Relaxed surfaces of Co5Ir2Pd8 (I4/m)

Miller indices refer to the conventional cell with roughly a = 6.1 Å, c = 11.1 Å. A slab's termination, or an adsorbate's site, needn't be the most stable one. Unless it was free, the lattice is the bulk crystal's, which may come from another functional.

A (001) slab (10 Co, 4 Ir and 16 Pd atoms, net moment 30.6 μB), relaxed in r2SCAN:
30
Lattice="6.0594 0 0 0 6.0594 0 0 0 23.4572" pbc="T T F"
Ir 0 0 7.243
Pd 2.421 1.207 7.163
Pd 4.853 2.421 7.163
Pd 1.207 3.638 7.163
Pd 3.638 4.853 7.163
Co 4.337 0.591 8.92
Co 0.591 1.722 8.92
Co 3.03 3.03 8.885
Co 5.469 4.337 8.92
Co 1.722 5.469 8.92
Ir 0 0 10.703
Pd 2.435 1.219 10.706
Pd 4.84 2.435 10.706
Pd 1.219 3.625 10.706
Pd 3.625 4.84 10.706
Pd 4.249 0.595 12.752
Pd 0.595 1.81 12.752
Ir 3.03 3.03 12.755
Pd 5.464 4.249 12.752
Pd 1.81 5.464 12.752
Co 2.439 1.308 14.537
Co 4.752 2.439 14.537
Co 1.308 3.621 14.537
Co 3.621 4.752 14.537
Co 0 0 14.572
Ir 3.03 3.03 16.214
Pd 4.237 0.608 16.294
Pd 0.608 1.823 16.294
Pd 5.451 4.237 16.294
Pd 1.823 5.451 16.294

A (001) slab with H2O added as an adsorbate (10 Co, 2 H, 4 Ir, 1 O and 16 Pd atoms, net moment 30.5 μB), relaxed in r2SCAN with the first 15 atoms held:
33
Lattice="6.0594 0 0 0 6.0594 0 0 0 23.4572" pbc="T T F"
Pd 2.421 1.207 5.913
Pd 4.853 2.421 5.913
Pd 1.207 3.638 5.913
Pd 3.638 4.853 5.913
Ir 0 0 5.993
Co 3.03 3.03 7.635
Co 4.337 0.591 7.67
Co 0.591 1.722 7.67
Co 5.469 4.337 7.67
Co 1.722 5.469 7.67
Ir 0 0 9.453
Pd 2.435 1.219 9.456
Pd 4.84 2.435 9.456
Pd 1.219 3.625 9.456
Pd 3.625 4.84 9.456
Pd 4.251 0.592 11.511
Pd 0.591 1.812 11.508
Ir 3.027 3.027 11.496
Pd 5.468 4.249 11.502
Pd 1.814 5.468 11.499
Co 2.438 1.325 13.289
Co 4.728 2.454 13.282
Co 1.328 3.629 13.288
Co 3.613 4.721 13.285
Co 0.019 6.044 13.306
Pd 4.248 0.583 14.999
Pd 0.582 1.82 15.016
Ir 3.028 3.031 14.993
Pd 5.472 4.239 15.033
Pd 1.823 5.476 15.041
H 3.75 2.03 17.384
H 2.224 2.156 17.404
O 3.034 2.683 17.355

A (001) slab with H2O added as an adsorbate (10 Co, 2 H, 4 Ir, 1 O and 16 Pd atoms, net moment 30.5 μB), relaxed in r2SCAN with the first 15 atoms held:
33
Lattice="6.0594 0 0 0 6.0594 0 0 0 23.4572" pbc="T T F"
Pd 2.421 1.207 5.913
Pd 4.853 2.421 5.913
Pd 1.207 3.638 5.913
Pd 3.638 4.853 5.913
Ir 0 0 5.993
Co 3.03 3.03 7.635
Co 4.337 0.591 7.67
Co 0.591 1.722 7.67
Co 5.469 4.337 7.67
Co 1.722 5.469 7.67
Ir 0 0 9.453
Pd 2.435 1.219 9.456
Pd 4.84 2.435 9.456
Pd 1.219 3.625 9.456
Pd 3.625 4.84 9.456
Pd 4.246 0.596 11.485
Pd 0.598 1.81 11.501
Ir 3.034 3.035 11.505
Pd 5.464 4.245 11.506
Pd 1.802 5.467 11.512
Co 6.002 0.028 13.325
Co 2.462 1.313 13.287
Co 4.747 2.403 13.292
Co 1.31 3.606 13.277
Co 3.633 4.775 13.284
Pd 0.631 1.832 15.049
Ir 3.03 3.054 14.959
Pd 5.455 4.225 15.026
Pd 1.803 5.462 14.991
Pd 4.246 0.629 15.12
O 3.664 0.262 17.506
H 2.777 0.647 17.491
H 3.511 5.369 17.451

A (001) slab with NH3 added as an adsorbate (10 Co, 3 H, 4 Ir, 1 N and 16 Pd atoms, net moment 30.3 μB), relaxed in r2SCAN with the first 15 atoms held:
34
Lattice="6.0594 0 0 0 6.0594 0 0 0 23.4572" pbc="T T F"
Pd 2.421 1.207 5.913
Pd 4.853 2.421 5.913
Pd 1.207 3.638 5.913
Pd 3.638 4.853 5.913
Ir 0 0 5.993
Co 3.03 3.03 7.635
Co 4.337 0.591 7.67
Co 0.591 1.722 7.67
Co 5.469 4.337 7.67
Co 1.722 5.469 7.67
Ir 0 0 9.453
Pd 2.435 1.219 9.456
Pd 4.84 2.435 9.456
Pd 1.219 3.625 9.456
Pd 3.625 4.84 9.456
Pd 4.249 0.591 11.504
Pd 0.592 1.81 11.505
Ir 3.03 3.03 11.505
Pd 5.47 4.248 11.503
Pd 1.812 5.469 11.504
Co 2.445 1.328 13.282
Co 4.73 2.444 13.282
Co 1.328 3.619 13.281
Co 3.621 4.734 13.281
Co 6.056 6.057 13.301
Pd 4.243 0.583 15.018
Pd 0.582 1.819 15.01
Ir 3.03 3.031 15.001
Pd 5.479 4.243 15.019
Pd 1.819 5.481 15.012
N 2.995 3.064 17.174
H 3.456 2.233 17.53
H 2.032 3.082 17.492
H 3.48 3.892 17.502
